Relaxed structures: P63/mmc V2AlC(0001) on P-62m Pd2Si(11-21)

8 cells of V2AlC(0001) on 1 of Pd2Si(11-21), with [5-4-10] along [1-213]; the film is strained by −2.8% and −4.6% in the plane and +1.9% along its normal. The learned potential PET-MAD placed the film on the substrate, for up to three pairs of terminations. DFT then relaxed up to 6 Å on each side of the interface, with the rest of the substrate held and the rest of the film rigid, and the same atoms of each slab alone.

The interface (16 Al, 16 C, 30 Pd, 15 Si and 32 V atoms), relaxed in r2SCAN+rVV10:
109
Lattice="7.3482 0 0 1.1853 7.252 0 0 0 38.4" pbc="T T F"
Pd 3.294 4.772 7.45
Si 1.781 6.554 7.469
Pd 0.491 1.673 7.889
Pd 5.068 2.697 7.947
Pd 6.81 7.051 7.888
Si 2.594 2.686 8.382
Si 5.468 5.139 8.386
Pd 2.8 0.049 8.452
Pd 8.032 4.501 8.452
Si 6.159 1.412 9.644
Pd 1.56 6.815 9.866
Pd 3.362 4.684 10.234
Pd 3.813 1.872 10.311
Pd 6.072 3.798 10.313
Pd 1.058 2.214 10.629
Pd 6.182 6.566 10.627
Si 0.815 4.803 10.934
Si 3.668 7.224 10.934
Pd 6.097 1.472 12.12
Si 4.502 3.35 12.091
Pd 2.167 3.806 12.644
Pd 4.428 5.727 12.644
Pd 1.725 6.617 12.592
Pd 3.384 1.279 13.071
Pd 6.726 4.115 13.069
Si 0.82 1.88 13.262
Si 6.547 6.742 13.26
Si 2.782 5.377 14.404
Pd 4.369 3.514 14.583
Pd 6.163 1.374 14.974
Pd 1.498 0.453 15.063
Pd 7.843 5.832 15.06
Pd 1.602 3.229 15.306
Pd 5.087 6.212 15.303
Si 3.762 1.404 15.594
Si 6.552 3.746 15.59
Pd 2.894 5.243 16.805
Pd 4.71 3.103 17.436
Pd 5.291 0.267 17.472
Pd 7.416 2.073 17.466
Pd 2.575 0.636 17.607
Pd 7.488 4.812 17.606
Si 2.185 3.152 17.744
Si 5.072 5.603 17.741
Si 1.448 6.942 17.671
V 5.934 1.662 19.732
V 2.849 5.291 19.65
V 1.18 0.786 19.83
V 3.353 2.504 19.807
V 0.729 3.447 19.837
V 5.519 4.345 19.806
V 7.565 6.212 19.83
V 5.011 7.087 19.837
C 6.966 0.448 20.947
C 3.884 4.075 20.854
C 1.302 4.984 20.898
C 3.402 6.769 20.898
C 4.378 1.334 20.967
C 1.773 2.261 20.972
C 6.508 3.144 20.967
C 6.014 5.865 20.972
V 5.4 0.134 22.115
V 2.781 1.024 22.105
V 7.528 1.942 22.115
V 4.909 2.868 22.075
V 2.328 3.776 22.081
V 7.072 4.671 22.105
V 4.429 5.562 22.08
V 1.849 6.468 22.084
Al 1.22 0.723 24.287
Al 5.961 1.63 24.287
Al 3.353 2.536 24.287
Al 0.746 3.443 24.287
Al 5.487 4.349 24.287
Al 2.879 5.256 24.287
Al 7.62 6.162 24.287
Al 5.013 7.069 24.287
V 5.401 0.129 26.461
V 2.793 1.035 26.461
V 7.534 1.942 26.461
V 4.927 2.848 26.461
V 2.32 3.755 26.461
V 7.06 4.661 26.461
V 4.453 5.568 26.461
V 1.845 6.474 26.461
C 6.978 0.434 27.632
C 4.371 1.34 27.632
C 1.764 2.247 27.632
C 6.504 3.153 27.632
C 3.897 4.06 27.632
C 1.289 4.966 27.632
C 6.03 5.873 27.632
C 3.423 6.779 27.632
V 1.208 0.74 28.785
V 5.949 1.647 28.785
V 3.341 2.553 28.785
V 0.734 3.46 28.785
V 5.475 4.366 28.785
V 2.867 5.273 28.785
V 7.608 6.179 28.785
V 5.001 7.086 28.785
Al 5.394 0.147 30.995
Al 2.786 1.053 30.995
Al 7.527 1.96 30.995
Al 4.92 2.866 30.995
Al 2.312 3.773 30.995
Al 7.053 4.679 30.995
Al 4.446 5.586 30.995
Al 1.838 6.492 30.995

The strained slab of P63/mmc V2AlC(0001) alone (16 Al, 16 C and 32 V atoms), relaxed in r2SCAN+rVV10:
64
Lattice="7.3482 0 0 1.1853 7.252 0 0 0 25.6" pbc="T T F"
V 1.206 0.734 7.212
V 5.947 1.64 7.212
V 3.339 2.547 7.212
V 0.732 3.453 7.212
V 5.473 4.36 7.212
V 2.865 5.266 7.212
V 7.606 6.173 7.212
V 4.998 7.079 7.212
C 6.98 0.425 8.316
C 4.372 1.331 8.316
C 1.765 2.238 8.316
C 6.506 3.144 8.316
C 3.898 4.051 8.316
C 1.291 4.957 8.316
C 6.032 5.864 8.316
C 3.424 6.77 8.316
V 5.401 0.121 9.492
V 2.793 1.028 9.492
V 7.534 1.934 9.492
V 4.927 2.841 9.492
V 2.319 3.747 9.492
V 7.06 4.654 9.492
V 4.453 5.56 9.492
V 1.845 6.467 9.492
Al 1.224 0.712 11.683
Al 5.965 1.619 11.683
Al 3.357 2.525 11.683
Al 0.75 3.432 11.683
Al 5.49 4.338 11.683
Al 2.883 5.244 11.683
Al 7.624 6.151 11.683
Al 5.016 7.058 11.683
V 5.405 0.117 13.857
V 2.797 1.024 13.857
V 7.538 1.931 13.857
V 4.931 2.837 13.857
V 2.323 3.743 13.857
V 7.064 4.65 13.857
V 4.457 5.556 13.857
V 1.849 6.463 13.857
C 6.982 0.422 15.028
C 4.375 1.329 15.028
C 1.767 2.235 15.028
C 6.508 3.142 15.028
C 3.901 4.048 15.028
C 1.293 4.955 15.028
C 6.034 5.861 15.028
C 3.427 6.768 15.028
V 1.212 0.729 16.181
V 5.953 1.635 16.181
V 3.345 2.542 16.181
V 0.738 3.448 16.181
V 5.479 4.355 16.181
V 2.871 5.261 16.181
V 7.612 6.168 16.181
V 5.005 7.074 16.181
Al 5.397 0.135 18.391
Al 2.79 1.042 18.391
Al 7.531 1.948 18.391
Al 4.923 2.855 18.391
Al 2.316 3.761 18.391
Al 7.057 4.668 18.391
Al 4.449 5.574 18.391
Al 1.842 6.481 18.391
